Relaxed surfaces of ZnSc12N13 (I4/m)

Miller indices refer to the conventional cell with roughly a = 11.5 Å, c = 4.5 Å. A slab's termination, or an adsorbate's site, needn't be the most stable one. Unless it was free, the lattice is the bulk crystal's, which may come from another functional.

A (510) slab (65 N, 60 Sc and 5 Zn atoms, net moment 2.4 μB), relaxed in r2SCAN:
130
Lattice="4.483 0 0 2.2415 29.1965 0 0 0 23.9891" pbc="T T F"
N 2.242 2.229 7.537
Sc 2.242 4.494 7.512
N 4.483 4.501 7.488
N 2.242 6.764 7.51
Sc 4.483 6.766 7.522
Sc 2.242 9.023 7.533
N 4.483 9 7.52
N 2.242 11.257 7.517
Sc 4.483 11.273 7.54
N 2.242 24.679 7.55
N 2.242 29.177 7.464
Sc 4.483 2.212 7.553
Sc 2.242 13.521 7.565
N 4.483 13.501 7.554
N 2.242 15.716 7.574
Sc 4.483 15.806 7.563
N 4.483 17.966 7.61
Sc 4.483 20.116 7.557
N 2.242 20.213 7.57
Sc 2.242 22.413 7.571
N 4.483 22.446 7.557
Sc 4.483 24.674 7.569
Sc 2.242 26.948 7.591
N 4.483 26.937 7.573
Sc 4.483 29.175 7.581
Zn 2.242 17.962 7.728
Sc 2.242 2.22 9.713
N 4.483 2.303 9.7
N 2.242 4.514 9.669
Sc 4.483 4.497 9.701
Sc 2.242 6.756 9.713
N 4.483 6.761 9.69
N 2.242 9.019 9.718
Sc 4.483 9.035 9.749
N 4.483 11.25 9.657
N 2.242 22.426 9.741
N 4.483 24.674 9.743
N 2.242 26.876 9.74
Zn 2.242 29.188 9.706
N 4.483 29.188 9.713
Sc 2.242 11.25 9.773
N 2.242 13.483 9.755
Sc 4.483 13.472 9.774
N 4.483 15.744 9.753
Sc 2.242 15.755 9.78
Sc 4.483 17.968 9.81
Sc 2.242 20.175 9.779
N 4.483 20.181 9.754
Sc 4.483 22.429 9.768
Sc 2.242 24.681 9.764
Sc 4.483 26.955 9.755
N 2.242 17.965 9.893
Sc 2.242 0.01 11.934
N 2.242 2.228 11.936
Sc 4.483 2.23 11.919
Sc 2.242 4.5 11.937
N 4.483 4.49 11.924
N 2.242 6.742 11.947
N 0 0.006 12.013
Sc 4.483 6.756 11.953
N 4.483 8.933 11.978
Sc 2.242 9.022 11.98
N 2.242 11.229 11.995
Zn 4.483 11.229 11.995
Sc 2.242 13.437 12.009
N 4.483 13.526 12.012
N 2.242 15.717 12.042
Sc 4.483 15.703 12.037
N 4.483 22.453 11.976
N 2.242 24.689 12.014
Sc 4.483 24.677 12.025
Sc 2.242 26.978 11.964
N 4.483 26.966 11.975
Sc 2.242 17.959 12.052
N 4.483 17.968 12.065
N 2.242 20.231 12.053
Sc 4.483 20.229 12.07
Sc 2.242 22.449 12.055
N 2.242 4.494 14.097
N 2.242 0.033 14.248
Sc 4.483 0.03 14.221
Sc 2.242 2.284 14.21
N 4.483 2.278 14.235
Sc 4.483 4.491 14.179
Sc 2.242 6.704 14.21
N 4.483 6.715 14.236
N 2.242 8.976 14.234
Sc 4.483 8.987 14.216
Sc 2.242 11.209 14.216
Sc 4.483 13.424 14.24
Sc 2.242 24.7 14.234
N 4.483 24.78 14.25
N 2.242 26.982 14.247
Sc 4.483 26.974 14.225
N 4.483 11.209 14.332
N 2.242 13.44 14.272
Sc 2.242 15.702 14.276
N 4.483 15.698 14.299
N 2.242 17.945 14.32
Sc 4.483 17.961 14.288
Sc 2.242 20.239 14.276
N 4.483 20.156 14.289
N 2.242 22.467 14.276
Zn 4.483 22.468 14.283
Zn 2.242 4.497 16.261
Sc 2.242 0.046 16.418
N 4.483 0.013 16.432
N 2.242 2.246 16.419
Sc 4.483 2.343 16.432
N 4.483 4.493 16.379
N 2.242 6.743 16.415
Sc 4.483 6.653 16.426
Sc 2.242 8.938 16.424
N 4.483 8.958 16.435
Sc 4.483 11.186 16.449
Sc 4.483 20.247 16.436
Sc 2.242 22.481 16.408
N 2.242 24.718 16.416
Sc 4.483 24.707 16.398
Sc 2.242 26.981 16.42
N 4.483 26.977 16.439
N 2.242 11.202 16.472
Sc 2.242 13.436 16.456
N 4.483 13.458 16.469
N 2.242 15.695 16.479
Sc 4.483 15.693 16.467
Sc 2.242 17.965 16.477
N 4.483 17.958 16.501
N 2.242 20.23 16.452
N 4.483 22.478 16.525

A (001) slab (65 N, 60 Sc and 5 Zn atoms, net moment 1 μB), relaxed in r2SCAN:
130
Lattice="11.4518 0 0 0 11.4518 0 0 0 23.866" pbc="T T F"
N 0 0 7.417
Sc 9.261 0.453 7.521
N 7.044 0.884 7.484
Sc 4.841 1.321 7.507
N 2.633 1.755 7.506
Sc 0.453 2.191 7.521
N 9.696 2.633 7.506
Sc 7.453 3.132 7.491
N 5.273 3.47 7.495
Sc 3.132 3.999 7.491
N 0.884 4.408 7.484
Sc 10.131 4.841 7.507
N 7.982 5.273 7.495
N 3.47 6.179 7.495
Sc 1.321 6.611 7.507
N 10.568 7.044 7.484
Sc 8.32 7.453 7.491
N 6.179 7.982 7.495
Sc 3.999 8.32 7.491
N 1.755 8.819 7.506
Sc 10.999 9.261 7.521
N 8.819 9.696 7.506
Sc 6.611 10.131 7.507
N 4.408 10.568 7.484
Sc 2.191 10.999 7.521
Zn 5.726 5.726 7.636
Zn 0 0 9.616
N 9.205 0.456 9.675
Sc 7.045 0.888 9.695
N 4.84 1.311 9.672
Sc 2.628 1.748 9.693
N 0.456 2.247 9.675
Sc 9.704 2.628 9.693
N 7.474 3.106 9.674
Sc 5.289 3.56 9.714
N 3.106 3.978 9.674
Sc 0.888 4.407 9.695
N 10.141 4.84 9.672
Sc 7.892 5.289 9.714
Sc 3.56 6.163 9.714
N 1.311 6.611 9.672
Sc 10.564 7.045 9.695
N 8.346 7.474 9.674
Sc 6.163 7.892 9.714
N 3.978 8.346 9.674
Sc 1.748 8.824 9.693
N 10.996 9.205 9.675
Sc 8.824 9.704 9.693
N 6.611 10.141 9.672
Sc 4.407 10.564 9.695
N 2.247 10.996 9.675
N 5.726 5.726 9.757
N 0 0 11.933
Sc 9.277 0.442 11.933
N 7.046 0.891 11.933
Sc 4.843 1.321 11.933
N 2.624 1.752 11.933
Sc 0.442 2.174 11.933
N 9.7 2.624 11.933
Sc 7.471 3.105 11.933
N 5.266 3.443 11.933
Sc 3.105 3.981 11.933
N 0.891 4.405 11.933
Sc 10.131 4.843 11.933
N 8.009 5.266 11.933
Zn 5.726 5.726 11.933
N 3.443 6.186 11.933
Sc 1.321 6.609 11.933
N 10.561 7.046 11.933
Sc 8.347 7.471 11.933
N 6.186 8.009 11.933
Sc 3.981 8.347 11.933
N 1.752 8.828 11.933
Sc 11.01 9.277 11.933
N 8.828 9.7 11.933
Sc 6.609 10.131 11.933
N 4.405 10.561 11.933
Sc 2.174 11.01 11.933
N 5.726 5.726 14.109
Zn 0 0 14.25
N 9.205 0.456 14.191
Sc 7.045 0.888 14.171
N 4.84 1.311 14.194
Sc 2.628 1.748 14.173
N 0.456 2.247 14.191
Sc 9.704 2.628 14.173
N 7.474 3.106 14.192
Sc 5.289 3.56 14.152
N 3.106 3.978 14.192
Sc 0.888 4.407 14.171
N 10.141 4.84 14.194
Sc 7.892 5.289 14.152
Sc 3.56 6.163 14.152
N 1.311 6.611 14.194
Sc 10.564 7.045 14.171
N 8.346 7.474 14.192
Sc 6.163 7.892 14.152
N 3.978 8.346 14.192
Sc 1.748 8.824 14.173
N 10.996 9.205 14.191
Sc 8.824 9.704 14.173
N 6.611 10.141 14.194
Sc 4.407 10.564 14.171
N 2.247 10.996 14.191
Zn 5.726 5.726 16.23
Sc 9.261 0.453 16.345
Sc 0.453 2.191 16.345
Sc 10.999 9.261 16.345
Sc 2.191 10.999 16.345
N 0 0 16.449
N 7.044 0.884 16.382
Sc 4.841 1.321 16.359
N 2.633 1.755 16.36
N 9.696 2.633 16.36
Sc 7.453 3.132 16.375
N 5.273 3.47 16.371
Sc 3.132 3.999 16.375
N 0.884 4.408 16.382
Sc 10.131 4.841 16.359
N 7.982 5.273 16.371
N 3.47 6.179 16.371
Sc 1.321 6.611 16.359
N 10.568 7.044 16.382
Sc 8.32 7.453 16.375
N 6.179 7.982 16.371
Sc 3.999 8.32 16.375
N 1.755 8.819 16.36
N 8.819 9.696 16.36
Sc 6.611 10.131 16.359
N 4.408 10.568 16.382

A (310) slab (39 N, 36 Sc and 3 Zn atoms, net moment 1.2 μB), relaxed in r2SCAN:
78
Lattice="4.483 0 0 2.2415 18.1069 0 0 0 25.5169" pbc="T T F"
N 2.242 12.285 7.381
Sc 4.483 12.299 7.38
N 4.483 14.344 7.745
Sc 2.242 14.358 7.772
N 2.242 16.555 8.051
Sc 4.483 16.559 8.071
N 2.242 0.645 8.353
Sc 4.483 0.65 8.378
N 4.483 2.837 8.677
Sc 2.242 2.852 8.695
N 2.242 5.019 8.98
Sc 4.483 5.073 8.978
N 4.483 7.171 9.268
Zn 2.242 7.16 9.364
Sc 4.483 9.243 9.406
N 2.242 9.332 9.432
Sc 2.242 11.569 9.42
N 4.483 11.652 9.411
N 2.242 13.99 9.9
Sc 4.483 13.968 9.922
N 4.483 16.219 10.221
Sc 2.242 16.233 10.265
N 4.483 0.336 10.477
Sc 2.242 0.322 10.584
N 2.242 2.537 10.864
Sc 4.483 2.527 10.89
Sc 2.242 4.782 11.189
N 4.483 4.767 11.151
Sc 4.483 6.946 11.478
N 2.242 6.94 11.576
Sc 2.242 9.157 11.598
N 4.483 9.16 11.572
N 2.242 11.397 11.78
Sc 4.483 11.396 11.792
Sc 2.242 13.633 12.071
N 4.483 13.631 12.081
N 2.242 15.817 12.43
Sc 4.483 15.909 12.444
Zn 0 0 12.758
N 2.242 0 12.758
Sc 2.242 2.198 13.073
N 4.483 2.289 13.086
N 2.242 4.475 13.436
Sc 4.483 4.474 13.446
Sc 2.242 6.711 13.725
N 4.483 6.71 13.737
N 2.242 8.947 13.945
Sc 4.483 8.95 13.918
N 4.483 11.166 13.941
Sc 2.242 11.161 14.038
Sc 4.483 13.325 14.328
N 2.242 13.34 14.366
Sc 2.242 15.58 14.627
N 4.483 15.57 14.653
Sc 4.483 17.785 14.933
N 2.242 17.771 15.04
N 2.242 1.888 15.296
Sc 4.483 1.874 15.252
Sc 2.242 4.139 15.594
N 4.483 4.117 15.617
N 2.242 6.455 16.106
Sc 4.483 6.538 16.097
N 4.483 8.775 16.085
Sc 2.242 8.864 16.111
N 2.242 10.936 16.249
Zn 4.483 10.947 16.153
Sc 2.242 13.034 16.539
N 4.483 13.088 16.537
N 2.242 15.269 16.84
Sc 4.483 15.255 16.822
Sc 2.242 17.457 17.139
N 4.483 17.462 17.164
Sc 2.242 1.548 17.445
N 4.483 1.552 17.466
Sc 4.483 3.749 17.745
N 2.242 3.763 17.772
Sc 2.242 5.808 18.137
N 4.483 5.822 18.136

A (100) slab (26 N, 24 Sc and 2 Zn atoms, net moment 0.9 μB), relaxed in r2SCAN with the first 20 atoms held:
52
Lattice="4.483 0 0 0 11.4518 0 0 0 25.9117" pbc="T T F"
N 2.242 5.273 10.922
Sc 0 5.286 11.002
N 0 3.102 11.423
Sc 2.242 3.106 11.433
Sc 0 0.882 11.853
N 2.242 0.89 11.863
N 0 10.139 12.286
Sc 2.242 10.129 12.294
Sc 0 7.899 12.736
N 2.242 7.98 12.723
N 0 5.726 13.176
Zn 2.242 5.726 13.176
N 2.242 3.472 13.629
Sc 0 3.552 13.616
N 0 1.313 14.066
Sc 2.242 1.323 14.058
Sc 0 10.57 14.499
N 2.242 10.562 14.489
N 0 8.35 14.928
Sc 2.242 8.346 14.919
N 2.242 11.229 7.464
Zn 0 11.073 7.7
Sc 2.242 9.143 7.943
N 0 9.087 7.991
Sc 0 7.014 8.407
N 2.242 7.018 8.381
N 0 4.837 8.814
Sc 2.242 4.854 8.832
Sc 0 2.716 9.263
N 2.242 2.693 9.264
Sc 2.242 0.538 9.535
N 0 0.497 9.632
N 2.242 9.678 10.049
Sc 0 9.683 10.106
N 0 7.462 10.553
Sc 2.242 7.454 10.588
Sc 0 6.169 15.321
N 2.242 6.19 15.448
N 0 4.003 15.798
Sc 2.242 4.011 15.759
Sc 0 1.702 16.418
N 2.242 1.727 16.427
N 0 10.931 16.633
Sc 2.242 10.913 16.626
Sc 0 8.788 17.077
N 2.242 8.812 17.086
Sc 2.242 6.64 17.514
N 0 6.658 17.546
Sc 0 4.498 17.932
N 2.242 4.471 17.958
N 0 2.461 18.434
Sc 2.242 2.481 18.433
